Relaxed structures: Im-3m K(110) on P4/nmm InBi(102)

8 cells of K(110) on 3 of InBi(102), with [001] along [20-1]; the film is strained by +3.9% and −2.7% in the plane and −1.3% along its normal. The learned potential PET-MAD placed the film on the substrate, for up to three pairs of terminations. DFT then relaxed up to 6 Å on each side of the interface, with the rest of the substrate held and the rest of the film rigid, and the same atoms of each slab alone.

The interface (Bi36In36K32), relaxed in r2SCAN+rVV10:
104
Lattice="0 11.0201 0 -14.602 0 0 0 0 38.4" pbc="T T F"
Bi -12.178 1.462 6.561
Bi -7.311 1.462 6.561
Bi -2.444 1.462 6.561
In -12.171 9.543 7.185
In -7.304 9.543 7.185
In -2.437 9.543 7.185
In -9.742 0.654 8.172
In -4.874 0.654 8.172
In -0.007 0.654 8.172
Bi -9.741 8.648 8.645
Bi -4.873 8.648 8.645
Bi -0.006 8.648 8.645
Bi -12.187 5.752 8.73
Bi -7.32 5.752 8.73
Bi -2.453 5.752 8.73
In -12.165 2.772 9.314
In -7.298 2.772 9.314
In -2.431 2.772 9.314
In -9.747 4.87 10.339
In -4.88 4.87 10.339
In -0.012 4.87 10.339
Bi -12.17 9.985 10.888
Bi -7.303 9.985 10.888
Bi -2.436 9.985 10.888
Bi -14.594 1.83 10.96
Bi -9.726 1.83 10.96
Bi -4.859 1.83 10.96
In -12.168 6.969 11.503
In -7.301 6.969 11.503
In -2.434 6.969 11.503
In -9.735 9.141 12.607
In -4.867 9.141 12.607
In 0 9.141 12.607
Bi -9.735 6.102 13.142
Bi -4.867 6.102 13.142
Bi 0 6.102 13.142
Bi -12.168 3.31 13.212
Bi -7.301 3.31 13.212
Bi -2.434 3.31 13.212
In -12.168 0.271 13.747
In -7.301 0.271 13.747
In -2.434 0.271 13.747
In -9.749 2.361 14.721
In -14.596 2.408 14.868
In -4.858 2.387 14.865
Bi -4.872 10.412 15.412
Bi -14.582 10.473 15.462
Bi -9.745 10.484 15.481
Bi -7.281 7.745 15.552
Bi -2.447 7.687 15.57
Bi -12.159 7.816 15.635
In -12.304 4.74 15.83
In -2.433 4.65 15.933
In -7.194 4.667 15.897
In -4.904 6.782 17.138
In -9.698 6.895 17.145
In -14.579 6.849 17.159
Bi -9.783 3.865 17.338
Bi -4.807 3.725 17.622
Bi -0.023 3.802 17.635
Bi -2.074 0.876 17.881
Bi -7.769 0.986 17.857
Bi -12.358 1.011 18.226
In -7.576 9.035 18.295
In -2.283 8.978 18.31
In -12.003 9.108 18.394
In -4.929 0.095 18.485
K -11.998 5.548 19.348
K -7.377 5.071 19.575
K -2.464 5.692 19.557
In -9.928 2.111 19.826
Bi -5.021 8.248 19.869
In -0.123 0.219 20.119
Bi -14.424 8.049 20.064
Bi -9.697 7.991 20.174
K -3.388 2.259 20.872
K -13.647 3.185 21.158
K -7.317 10.989 21.252
K -11.651 10.64 21.518
K -2.448 9.384 21.914
K -7.405 7.181 22.757
K -12.302 7.349 23.256
K -9.943 3.574 23.383
K -1.492 5.483 24.415
K -0.243 0.734 24.473
K -5.412 3.024 24.643
K -4.701 8.878 25.119
K -9.21 10.773 25.06
K -12.2 0.24 28.308
K -4.899 0.24 28.308
K -8.55 2.995 28.308
K -1.249 2.995 28.308
K -12.2 5.75 28.308
K -4.899 5.75 28.308
K -8.55 8.505 28.308
K -1.249 8.505 28.308
K -8.548 0.239 32.003
K -1.247 0.239 32.003
K -12.199 2.994 32.003
K -4.898 2.994 32.003
K -8.548 5.749 32.003
K -1.247 5.749 32.003
K -12.199 8.504 32.003
K -4.898 8.504 32.003

The strained slab of Im-3m K(110) alone (K32), relaxed in r2SCAN+rVV10:
32
Lattice="0 11.0201 0 -14.602 0 0 0 0 25.6" pbc="T T F"
K -12.138 0.179 7.294
K -4.842 0.19 7.298
K -8.504 2.939 7.289
K -1.186 2.94 7.287
K -12.146 5.701 7.287
K -4.841 5.69 7.299
K -8.49 8.447 7.299
K -1.201 8.453 7.292
K -8.549 0.191 10.943
K -1.239 0.186 10.943
K -12.194 2.942 10.942
K -8.537 5.691 10.947
K -1.248 5.697 10.944
K -12.191 8.45 10.946
K -4.895 8.461 10.944
K -4.89 2.935 10.951
K -12.189 0.185 14.618
K -4.888 0.185 14.618
K -8.538 2.94 14.618
K -1.237 2.94 14.618
K -12.189 5.695 14.618
K -4.888 5.695 14.618
K -8.538 8.45 14.618
K -1.237 8.45 14.618
K -8.537 0.184 18.314
K -1.236 0.184 18.314
K -12.188 2.939 18.314
K -4.886 2.939 18.314
K -8.537 5.694 18.314
K -1.236 5.694 18.314
K -12.188 8.449 18.314
K -4.886 8.449 18.314
